Relaxed structures from a DFT study of the W vacancy at the 1/2⟨111⟩ edge dislocation in W (Im-3m)

They can include metastable forms and reference structures, such as a clean host or a free molecule. Learned potentials proposed many of the starting structures, and made any amorphous part.

The defect in the dipole's cell (W608), relaxed in PBEsol with the first 430 atoms held:
608
Lattice="39.8148 0 0 0.4843 31.2347 -2.5757 0 0 7.7272" pbc="T T T"
W 0.711 15.689 -1.291
W 3.355 15.82 -1.294
W 16.659 15.759 -1.286
W 6.01 15.929 -1.294
W 14.012 15.882 -1.284
W 8.679 15.984 -1.291
W 11.351 15.967 -1.287
W 27.293 19.743 -1.307
W 29.903 19.706 -1.28
W 32.508 19.807 -1.268
W 24.691 19.888 -1.308
W 22.074 20.048 -1.298
W 35.114 19.969 -1.275
W 37.748 20.111 -1.284
W 0.592 20.234 -1.29
W 19.429 20.182 -1.291
W 3.272 20.339 -1.292
W 16.762 20.297 -1.286
W 5.967 20.417 -1.292
W 11.377 20.444 -1.288
W 14.076 20.389 -1.286
W 8.672 20.455 -1.29
W 28.317 24.322 -1.302
W 25.301 24.433 -1.316
W 34.634 24.493 -1.264
W 22.467 24.559 -1.307
W 37.432 24.606 -1.277
W 0.388 24.712 -1.285
W 19.688 24.675 -1.297
W 3.152 24.807 -1.289
W 16.925 24.777 -1.291
W 5.909 24.88 -1.291
W 8.663 24.918 -1.29
W 11.415 24.911 -1.289
W 14.168 24.861 -1.289
W 28.538 28.661 -1.29
W 31.413 28.692 -1.287
W 25.661 28.755 -1.287
W 34.294 28.822 -1.287
W 22.781 28.905 -1.29
W 19.92 29.047 -1.291
W 37.164 28.962 -1.287
W 40.011 29.091 -1.287
W 3.028 29.21 -1.289
W 17.08 29.177 -1.29
W 5.849 29.31 -1.29
W 14.257 29.289 -1.29
W 8.653 29.368 -1.291
W 11.45 29.361 -1.29
W 31.744 24.36 -1.244
W 5.374 9.097 -0.057
W 7.901 9.272 -0.063
W 26.541 22.045 -0.076
W 0.574 0.068 -0.001
W 17.627 0.074 -0.002
W 3.426 0.197 -0.001
W 14.772 0.211 -0.003
W 6.273 0.311 -0.003
W 11.928 0.324 0
W 9.102 0.365 -0.002
W 37.372 4.295 -0.003
W 0.37 4.408 -0.006
W 3.21 4.536 -0.01
W 14.991 4.553 0.006
W 6.105 4.687 -0.01
W 12.079 4.715 -0.001
W 9.093 4.819 0
W 37.193 8.722 -0.002
W 39.901 8.827 -0.008
W 2.76 8.949 -0.023
W 10.375 9.293 0.041
W 37.052 13.234 0.002
W 39.701 13.363 0
W 2.523 13.502 -0.004
W 5.157 13.643 -0.005
W 7.801 13.742 -0.004
W 13.098 13.666 0.002
W 10.452 13.753 0
W 31.679 17.526 0.002
W 34.318 17.644 0.003
W 36.952 17.787 0.001
W 18.472 17.949 0.001
W 39.592 17.923 -0.003
W 2.43 18.047 -0.005
W 5.097 18.148 -0.005
W 15.82 18.071 0.002
W 7.779 18.21 -0.003
W 10.468 18.217 0
W 13.151 18.166 0.002
W 29.042 21.943 -0.008
W 23.981 22.227 -0.038
W 34.084 22.199 0.041
W 36.724 22.337 0.015
W 21.334 22.366 -0.014
W 18.644 22.481 -0.005
W 39.41 22.452 0.003
W 2.308 22.552 -0.002
W 5.031 22.632 -0.004
W 15.933 22.578 -0.001
W 7.758 22.681 -0.003
W 10.486 22.687 -0.001
W 13.212 22.651 0
W 27.516 26.477 0.012
W 30.499 26.459 -0.01
W 24.566 26.638 -0.007
W 33.462 26.607 0.008
W 21.699 26.785 -0.009
W 36.336 26.751 0.008
W 18.875 26.91 -0.005
W 39.164 26.873 0.003
W 2.158 26.983 0
W 16.072 27.02 -0.002
W 4.952 27.076 -0.002
W 7.733 27.134 -0.003
W 10.508 27.145 -0.002
W 13.285 27.104 -0.001
W 33.269 30.965 0
W 36.119 31.087 -0.002
W 38.972 31.217 -0.001
W 12.895 9.13 0.063
W 31.534 22.019 0.076
W 7.845 6.914 1.249
W 36.509 2.071 1.286
W 39.346 2.193 1.285
W 2.385 2.325 1.284
W 13.895 2.44 1.286
W 5.261 2.468 1.286
W 8.141 2.579 1.282
W 11.014 2.568 1.288
W 36.365 6.465 1.286
W 39.13 6.564 1.281
W 2.091 6.674 1.271
W 4.908 6.789 1.259
W 14.248 6.765 1.31
W 11.331 6.902 1.325
W 36.219 10.936 1.29
W 38.894 11.047 1.287
W 1.731 11.175 1.279
W 4.355 11.326 1.27
W 14.775 11.3 1.302
W 6.958 11.479 1.267
W 9.565 11.543 1.288
W 12.173 11.461 1.306
W 36.124 15.464 1.291
W 38.766 15.598 1.287
W 1.592 15.734 1.284
W 14.896 15.844 1.292
W 4.239 15.86 1.281
W 12.24 15.945 1.29
W 6.899 15.955 1.283
W 9.57 15.986 1.287
W 28.16 19.714 1.275
W 30.771 19.728 1.302
W 25.556 19.831 1.266
W 33.374 19.86 1.307
W 22.949 19.998 1.275
W 35.988 20.02 1.298
W 20.313 20.139 1.283
W 38.631 20.154 1.289
W 1.483 20.271 1.284
W 17.653 20.261 1.288
W 4.169 20.369 1.283
W 6.868 20.435 1.285
W 12.278 20.431 1.289
W 14.973 20.361 1.29
W 9.574 20.457 1.287
W 29.625 24.324 1.299
W 26.275 24.381 1.25
W 32.724 24.407 1.321
W 23.402 24.52 1.266
W 35.573 24.531 1.308
W 20.612 24.637 1.277
W 38.357 24.643 1.295
W 1.309 24.746 1.289
W 17.845 24.745 1.283
W 4.072 24.835 1.286
W 15.086 24.836 1.286
W 6.828 24.898 1.285
W 9.58 24.921 1.286
W 12.332 24.899 1.287
W 26.622 28.713 1.289
W 29.496 28.659 1.29
W 32.372 28.73 1.287
W 23.739 28.855 1.287
W 35.253 28.87 1.289
W 20.871 29.001 1.285
W 38.115 29.006 1.289
W 1.141 29.131 1.288
W 18.025 29.135 1.285
W 3.97 29.246 1.286
W 6.786 29.336 1.285
W 12.383 29.343 1.285
W 15.196 29.255 1.286
W 9.586 29.374 1.285
W 3.644 8.994 2.544
W 6.228 9.16 2.504
W 8.746 9.3 2.54
W 27.375 21.99 2.507
W 24.843 22.174 2.525
W 18.579 0.028 2.575
W 1.525 0.112 2.575
W 4.377 0.238 2.574
W 15.724 0.166 2.573
W 7.218 0.338 2.571
W 12.874 0.291 2.574
W 10.042 0.362 2.574
W 35.505 4.226 2.575
W 38.308 4.331 2.572
W 1.313 4.449 2.568
W 4.167 4.583 2.566
W 7.089 4.737 2.574
W 13.058 4.661 2.581
W 10.076 4.81 2.566
W 38.098 8.755 2.572
W 0.982 8.865 2.564
W 13.754 9.07 2.625
W 11.222 9.255 2.642
W 37.936 13.276 2.577
W 0.766 13.408 2.574
W 3.401 13.55 2.571
W 13.976 13.623 2.578
W 6.037 13.683 2.571
W 11.336 13.732 2.577
W 8.685 13.758 2.573
W 32.56 17.559 2.578
W 35.196 17.692 2.578
W 37.831 17.834 2.575
W 19.353 17.905 2.576
W 0.66 17.966 2.572
W 16.705 18.033 2.577
W 3.317 18.084 2.57
W 14.043 18.138 2.578
W 5.99 18.174 2.571
W 8.675 18.219 2.573
W 11.364 18.205 2.576
W 29.852 21.943 2.608
W 32.369 22.081 2.645
W 34.953 22.248 2.605
W 22.222 22.323 2.556
W 19.544 22.444 2.569
W 37.614 22.377 2.585
W 0.498 22.487 2.577
W 16.838 22.548 2.574
W 3.215 22.581 2.572
W 14.12 22.63 2.576
W 5.939 22.653 2.572
W 8.667 22.688 2.573
W 11.395 22.68 2.575
W 28.518 26.434 2.583
W 31.505 26.505 2.575
W 25.536 26.583 2.568
W 22.649 26.739 2.566
W 34.427 26.659 2.583
W 37.282 26.793 2.581
W 19.814 26.871 2.57
W 40.102 26.911 2.577
W 3.09 27.016 2.574
W 17.005 26.986 2.572
W 5.88 27.1 2.573
W 8.658 27.144 2.573
W 11.433 27.137 2.574
W 14.212 27.08 2.574
W 34.218 31.004 2.575
W 37.07 31.13 2.574
W 3.022 6.712 3.841
W 5.87 6.835 3.829
W 5.223 11.382 3.842
W 7.826 11.514 3.846
W 26.424 19.783 3.842
W 23.821 19.945 3.847
W 27.263 24.342 3.824
W 24.346 24.479 3.839
W 21.538 24.598 3.849
W 34.625 1.996 3.863
W 37.454 2.111 3.861
W 0.48 2.236 3.86
W 3.342 2.372 3.86
W 14.856 2.39 3.862
W 6.223 2.512 3.862
W 11.973 2.532 3.86
W 9.099 2.584 3.859
W 37.286 6.497 3.86
W 0.238 6.599 3.854
W 8.96 6.919 3.85
W 12.319 6.864 3.899
W 37.113 10.971 3.865
W 39.78 11.088 3.86
W 2.609 11.222 3.852
W 13.041 11.413 3.883
W 10.437 11.53 3.874
W 34.358 15.382 3.868
W 37.005 15.508 3.865
W 39.646 15.643 3.862
W 2.473 15.778 3.858
W 15.778 15.802 3.867
W 5.124 15.897 3.857
W 13.127 15.916 3.867
W 7.788 15.974 3.86
W 10.46 15.981 3.864
W 29.031 19.7 3.86
W 31.639 19.763 3.882
W 34.242 19.916 3.879
W 21.195 20.095 3.856
W 36.866 20.067 3.87
W 18.542 20.222 3.863
W 39.518 20.195 3.863
W 2.377 20.306 3.859
W 15.868 20.331 3.865
W 5.068 20.395 3.859
W 7.77 20.447 3.861
W 13.178 20.412 3.865
W 10.476 20.453 3.863
W 30.748 24.329 3.899
W 33.686 24.453 3.89
W 36.505 24.568 3.879
W 18.767 24.71 3.857
W 39.28 24.678 3.868
W 2.231 24.778 3.863
W 16.005 24.808 3.861
W 4.99 24.859 3.861
W 7.746 24.911 3.861
W 10.498 24.919 3.862
W 13.25 24.882 3.862
W 27.58 28.676 3.862
W 30.454 28.664 3.868
W 24.7 28.804 3.863
W 33.333 28.774 3.864
W 36.209 28.917 3.865
W 21.824 28.954 3.861
W 39.063 29.049 3.864
W 18.971 29.092 3.86
W 2.086 29.171 3.863
W 16.137 29.217 3.861
W 4.91 29.28 3.861
W 13.319 29.319 3.861
W 7.72 29.356 3.861
W 10.518 29.371 3.861
W 16.676 0.12 5.149
W 5.325 0.277 5.149
W 13.822 0.253 5.149
W 8.161 0.356 5.148
W 36.438 4.259 5.149
W 39.246 4.369 5.146
W 2.259 4.491 5.142
W 5.133 4.634 5.141
W 11.078 4.768 5.137
W 39.001 8.79 5.146
W 1.873 8.905 5.135
W 4.513 9.043 5.108
W 7.064 9.223 5.073
W 1.645 13.455 5.149
W 4.278 13.598 5.146
W 6.918 13.717 5.147
W 38.711 17.879 5.149
W 1.544 18.008 5.147
W 4.206 18.118 5.146
W 6.884 18.195 5.147
W 28.222 21.951 5.107
W 25.703 22.115 5.086
W 23.107 22.277 5.124
W 20.442 22.406 5.141
W 17.742 22.515 5.148
W 4.122 22.608 5.147
W 6.848 22.669 5.148
W 29.501 26.424 5.149
W 23.604 26.691 5.143
W 20.755 26.829 5.144
W 17.939 26.949 5.147
W 6.806 27.119 5.148
W 9.583 27.148 5.149
W 15.141 27.052 5.149
W 39.438 0.025 5.15
W 2.475 0.155 5.151
W 10.984 0.347 5.151
W 14.028 4.606 5.156
W 8.095 4.783 5.159
W 12.057 9.2 5.225
W 9.556 9.3 5.156
W 36.167 13.195 5.154
W 38.819 13.319 5.152
W 14.854 13.577 5.154
W 12.218 13.703 5.154
W 9.568 13.762 5.15
W 33.439 17.599 5.154
W 36.074 17.739 5.153
W 17.589 17.992 5.153
W 14.932 18.106 5.154
W 9.572 18.221 5.15
W 12.259 18.189 5.153
W 30.696 21.97 5.212
W 33.223 22.145 5.207
W 35.836 22.293 5.172
W 38.511 22.415 5.157
W 1.403 22.52 5.151
W 15.027 22.606 5.151
W 9.577 22.69 5.15
W 12.304 22.668 5.151
W 26.515 26.529 5.15
W 32.489 26.555 5.159
W 35.384 26.706 5.16
W 38.225 26.834 5.155
W 1.223 26.947 5.152
W 4.022 27.047 5.15
W 12.358 27.123 5.15
W 32.322 30.931 5.152
W 35.168 31.045 5.15
W 38.021 31.173 5.15
W 35.567 2.032 6.438
W 38.399 2.151 6.436
W 1.431 2.28 6.436
W 15.814 2.339 6.439
W 4.301 2.42 6.437
W 12.933 2.49 6.436
W 7.182 2.55 6.436
W 10.057 2.582 6.439
W 38.208 6.53 6.435
W 1.163 6.636 6.426
W 3.961 6.749 6.413
W 6.849 6.882 6.393
W 38.005 11.008 6.439
W 0.849 11.131 6.433
W 3.483 11.273 6.424
W 6.089 11.435 6.417
W 8.694 11.537 6.429
W 35.241 15.422 6.443
W 37.886 15.553 6.44
W 13.293 6.811 6.466
W 10.273 6.922 6.451
W 13.906 11.357 6.457
W 11.304 11.501 6.455
W 19.3 15.619 -1.288
W 26.24 4.129 0.004
W 29.005 4.101 0.001
W 31.786 4.125 0.002
W 23.465 4.212 -0.009
W 34.57 4.197 -0.001
W 20.665 4.302 0
W 17.845 4.417 0.005
W 23.588 8.639 -0.007
W 26.278 8.575 -0.034
W 29.003 8.553 -0.005
W 31.737 8.574 -0.002
W 34.469 8.634 0.003
W 20.863 8.728 0.01
W 18.161 8.838 0.005
W 15.492 8.967 0.027
W 26.338 13.046 0
W 29.016 13.016 0.001
W 31.708 13.045 0.003
W 23.67 13.12 -0.011
W 34.387 13.122 0.003
W 21.013 13.244 -0.006
W 18.368 13.381 -0.002
W 15.733 13.527 0.002
W 26.378 17.537 -0.004
W 29.027 17.478 -0.001
W 23.744 17.664 -0.004
W 21.112 17.811 -0.002
W 27.609 30.9 -0.001
W 30.433 30.888 0.002
W 24.774 30.995 0.001
W 21.922 31.127 -0.001
W 25.277 1.934 1.288
W 28.075 1.877 1.29
W 30.873 1.889 1.288
W 22.462 2.032 1.286
W 33.683 1.963 1.288
W 19.627 2.155 1.289
W 16.772 2.291 1.288
W 28.097 6.329 1.283
W 30.845 6.335 1.288
W 22.594 6.44 1.293
W 25.347 6.375 1.287
W 33.601 6.384 1.288
W 19.836 6.536 1.293
W 17.063 6.647 1.3
W 25.417 10.819 1.284
W 28.116 10.786 1.282
W 30.819 10.793 1.288
W 33.523 10.845 1.291
W 22.731 10.91 1.288
W 20.059 11.019 1.287
W 17.406 11.147 1.293
W 25.469 15.319 1.283
W 28.134 15.257 1.287
W 30.806 15.267 1.29
W 33.471 15.344 1.292
W 22.819 15.437 1.281
W 20.179 15.574 1.286
W 17.54 15.712 1.29
W 27.155 4.126 2.584
W 29.931 4.106 2.578
W 32.712 4.145 2.577
W 24.384 4.172 2.571
W 21.6 4.264 2.576
W 18.785 4.375 2.579
W 15.949 4.507 2.583
W 24.491 8.614 2.606
W 27.183 8.563 2.579
W 29.92 8.555 2.567
W 32.65 8.59 2.58
W 21.775 8.695 2.58
W 35.378 8.661 2.576
W 19.063 8.799 2.583
W 16.38 8.921 2.593
W 27.224 13.018 2.581
W 29.913 13.016 2.579
W 24.551 13.097 2.569
W 32.602 13.066 2.579
W 21.897 13.206 2.57
W 35.277 13.157 2.579
W 19.247 13.337 2.572
W 16.61 13.477 2.577
W 27.26 17.507 2.572
W 29.911 17.482 2.577
W 24.621 17.617 2.571
W 21.99 17.763 2.573
W 28.551 30.884 2.576
W 31.375 30.906 2.578
W 25.721 30.956 2.576
W 22.873 31.081 2.576
W 20.018 31.218 2.575
W 26.21 1.911 3.866
W 29.006 1.874 3.862
W 31.807 1.909 3.863
W 23.402 1.995 3.864
W 20.573 2.112 3.864
W 17.727 2.244 3.865
W 29.003 6.332 3.865
W 31.758 6.348 3.864
W 23.531 6.428 3.876
W 26.254 6.37 3.869
W 34.521 6.408 3.863
W 20.758 6.498 3.867
W 17.991 6.61 3.874
W 15.197 6.725 3.884
W 26.305 10.787 3.867
W 29.007 10.776 3.864
W 31.716 10.804 3.865
W 23.637 10.863 3.87
W 34.423 10.873 3.866
W 20.95 10.985 3.861
W 18.289 11.1 3.868
W 15.651 11.245 3.875
W 26.354 15.289 3.86
W 29.022 15.251 3.861
W 31.695 15.285 3.866
W 23.701 15.396 3.858
W 21.058 15.528 3.86
W 18.42 15.666 3.865
W 22.526 4.228 5.148
W 28.076 8.554 5.149
W 25.444 13.063 5.148
W 22.778 13.171 5.144
W 20.129 13.291 5.148
W 28.143 17.487 5.149
W 25.499 17.575 5.147
W 22.867 17.713 5.148
W 28.087 4.101 5.155
W 30.857 4.112 5.152
W 25.312 4.156 5.151
W 33.64 4.168 5.151
W 19.726 4.337 5.154
W 16.9 4.461 5.159
W 30.813 8.562 5.152
W 33.558 8.61 5.152
W 22.699 8.664 5.152
W 36.284 8.69 5.152
W 19.977 8.761 5.155
W 17.27 8.878 5.165
W 14.62 9.017 5.187
W 28.125 13.023 5.154
W 30.811 13.028 5.154
W 33.496 13.092 5.154
W 17.488 13.428 5.152
W 30.794 17.498 5.153
W 20.234 17.858 5.151
W 26.666 30.924 5.15
W 29.491 30.88 5.153
W 23.824 31.037 5.152
W 20.97 31.172 5.151
W 27.144 1.888 6.44
W 29.941 1.877 6.44
W 32.744 1.934 6.439
W 24.342 1.966 6.438
W 21.52 2.073 6.442
W 18.678 2.199 6.441
W 29.927 6.323 6.44
W 24.443 6.409 6.432
W 27.165 6.351 6.427
W 32.681 6.366 6.438
W 35.441 6.435 6.438
W 21.686 6.476 6.439
W 18.919 6.572 6.447
W 24.528 10.831 6.43
W 27.2 10.777 6.425
W 29.916 10.789 6.439
W 32.622 10.821 6.44
W 21.848 10.937 6.435
W 35.32 10.903 6.442
W 19.177 11.058 6.44
W 16.526 11.194 6.448
W 27.244 15.271 6.436
W 29.915 15.255 6.441
W 32.584 15.312 6.443
W 24.586 15.353 6.433
W 21.94 15.481 6.437
W 16.131 6.685 6.457

The defect in the perfect supercell (W215), relaxed in PBEsol with the first 40 atoms held:
215
Lattice="21.8559 0 0 10.9279 20.0759 3.8636 0 0 7.7272" pbc="T T T"
W 13.66 0 0
W 12.749 2.231 1.288
W 12.749 6.692 1.288
W 11.839 0 2.576
W 11.839 8.923 2.576
W 9.107 13.384 2.576
W 11.839 13.384 2.576
W 14.571 13.384 2.576
W 17.303 13.384 2.576
W 10.928 11.153 3.864
W 13.66 11.153 3.864
W 19.124 15.615 3.864
W 21.856 15.615 3.864
W 24.588 15.615 3.864
W 27.32 15.615 3.864
W 12.749 0 5.152
W 12.749 8.923 5.152
W 10.017 13.384 5.152
W 12.749 13.384 5.152
W 15.481 13.384 5.152
W 23.677 17.845 5.152
W 11.839 11.153 6.439
W 14.571 11.153 6.439
W 20.035 15.615 6.439
W 22.767 15.615 6.439
W 25.499 15.615 6.439
W 28.231 15.615 6.439
W 13.66 8.923 7.727
W 8.196 13.384 7.727
W 10.928 13.384 7.727
W 13.66 13.384 7.727
W 16.392 13.384 7.727
W 21.856 17.845 7.727
W 24.588 17.845 7.727
W 12.749 11.153 9.015
W 20.945 15.615 9.015
W 23.677 15.615 9.015
W 26.409 15.615 9.015
W 22.767 17.845 10.303
W 25.499 17.845 10.303
W 2.735 0.009 0.006
W 5.457 0.006 0.005
W 8.193 0.002 0.002
W 10.926 0.002 0
W 1.821 2.246 1.291
W 4.552 2.236 1.286
W 7.28 2.234 1.288
W 10.014 2.232 1.288
W 15.485 2.232 1.288
W 18.219 2.235 1.289
W 20.946 2.234 1.296
W 7.28 6.689 1.288
W 10.014 6.691 1.288
W 15.485 6.691 1.288
W 18.219 6.689 1.288
W 20.947 6.688 1.29
W 23.678 6.677 1.286
W 0.909 0.009 2.574
W 3.634 0.022 2.587
W 6.368 0.008 2.579
W 9.104 0.003 2.576
W 14.572 0.002 2.576
W 17.306 0.002 2.575
W 20.041 0.005 2.574
W 3.624 4.464 2.58
W 6.368 4.461 2.567
W 9.102 4.462 2.579
W 11.838 4.461 2.575
W 14.574 4.462 2.575
W 17.312 4.462 2.579
W 20.05 4.461 2.581
W 22.78 4.46 2.605
W 6.369 8.915 2.578
W 9.104 8.92 2.577
W 14.573 8.921 2.576
W 17.306 8.921 2.575
W 20.043 8.917 2.572
W 22.764 8.914 2.571
W 25.49 8.902 2.584
W 20.036 13.381 2.575
W 22.768 13.381 2.575
W 25.498 13.381 2.575
W 28.23 13.383 2.576
W 5.45 2.242 3.866
W 8.187 2.234 3.864
W 10.926 2.232 3.864
W 13.661 2.232 3.864
W 16.397 2.235 3.866
W 19.128 2.23 3.864
W 2.72 2.259 3.873
W 21.872 2.25 3.877
W 5.45 6.681 3.866
W 8.186 6.688 3.863
W 10.926 6.691 3.864
W 13.662 6.691 3.864
W 16.398 6.689 3.866
W 19.131 6.693 3.863
W 21.873 6.673 3.872
W 24.58 6.675 3.866
W 21.858 11.148 3.863
W 24.586 11.143 3.863
W 27.317 11.149 3.861
W 8.195 11.151 3.863
W 16.394 11.152 3.864
W 19.126 11.15 3.863
W 10.929 15.618 3.865
W 13.659 15.618 3.865
W 16.391 15.618 3.865
W 30.053 15.616 3.863
W 20.946 0.003 5.149
W 20.948 8.919 5.147
W 1.821 0.016 5.153
W 4.551 0.004 5.157
W 7.28 0.004 5.152
W 10.015 0.002 5.151
W 15.484 0.002 5.152
W 18.218 0.005 5.151
W 4.526 4.46 5.15
W 7.262 4.461 5.151
W 10.012 4.462 5.15
W 12.75 4.462 5.152
W 15.487 4.461 5.153
W 18.237 4.462 5.153
W 20.974 4.464 5.154
W 7.281 8.918 5.152
W 10.015 8.921 5.152
W 15.484 8.921 5.152
W 18.219 8.918 5.151
W 23.678 8.907 5.151
W 26.409 8.92 5.155
W 7.284 13.383 5.152
W 18.215 13.383 5.151
W 20.947 13.381 5.151
W 23.677 13.381 5.151
W 26.408 13.381 5.151
W 15.48 17.85 5.154
W 18.211 17.848 5.153
W 20.944 17.847 5.151
W 26.411 17.847 5.152
W 29.143 17.848 5.152
W 10.019 17.85 5.152
W 12.749 17.855 5.154
W 3.626 2.249 6.432
W 6.369 2.229 6.441
W 9.101 2.234 6.438
W 11.837 2.232 6.439
W 14.572 2.232 6.44
W 17.313 2.235 6.44
W 20.049 2.242 6.438
W 22.776 2.248 6.438
W 6.371 6.693 6.44
W 9.102 6.688 6.438
W 11.837 6.691 6.44
W 14.573 6.691 6.44
W 17.312 6.689 6.439
W 20.049 6.681 6.438
W 22.779 6.664 6.431
W 25.483 6.673 6.427
W 20.039 11.148 6.44
W 22.769 11.144 6.437
W 25.497 11.148 6.438
W 6.373 11.151 6.439
W 9.105 11.151 6.44
W 17.305 11.152 6.44
W 9.108 15.618 6.439
W 11.84 15.619 6.441
W 14.569 15.618 6.44
W 17.302 15.616 6.441
W 16.395 0.003 7.727
W 19.131 0.008 7.726
W 21.865 0.021 7.72
W 2.72 4.462 7.698
W 5.449 4.462 7.722
W 8.187 4.461 7.724
W 10.925 4.461 7.728
W 13.661 4.462 7.729
W 16.397 4.461 7.725
W 19.131 4.462 7.737
W 21.875 4.459 7.723
W 5.458 8.918 7.729
W 8.193 8.921 7.729
W 10.926 8.921 7.727
W 16.395 8.92 7.727
W 19.131 8.915 7.724
W 21.865 8.901 7.717
W 24.59 8.914 7.729
W 19.125 13.383 7.726
W 21.857 13.381 7.726
W 24.587 13.38 7.726
W 27.318 13.381 7.728
W 19.122 17.847 7.727
W 27.322 17.848 7.727
W 30.053 17.848 7.728
W 10.93 17.851 7.729
W 13.658 17.855 7.73
W 16.388 17.851 7.727
W 4.553 6.689 9.008
W 20.947 11.149 9.013
W 23.678 11.144 9.014
W 26.408 11.149 9.015
W 7.284 11.151 9.015
W 10.016 11.152 9.015
W 15.482 11.152 9.015
W 18.216 11.151 9.014
W 10.019 15.618 9.015
W 12.749 15.617 9.016
W 15.48 15.618 9.016
W 18.212 15.616 9.016
W 29.142 15.616 9.015
W 17.301 17.849 10.304
W 20.033 17.847 10.303
W 28.232 17.848 10.304
W 11.841 17.856 10.304
W 14.569 17.851 10.304
W 30.966 17.85 10.306
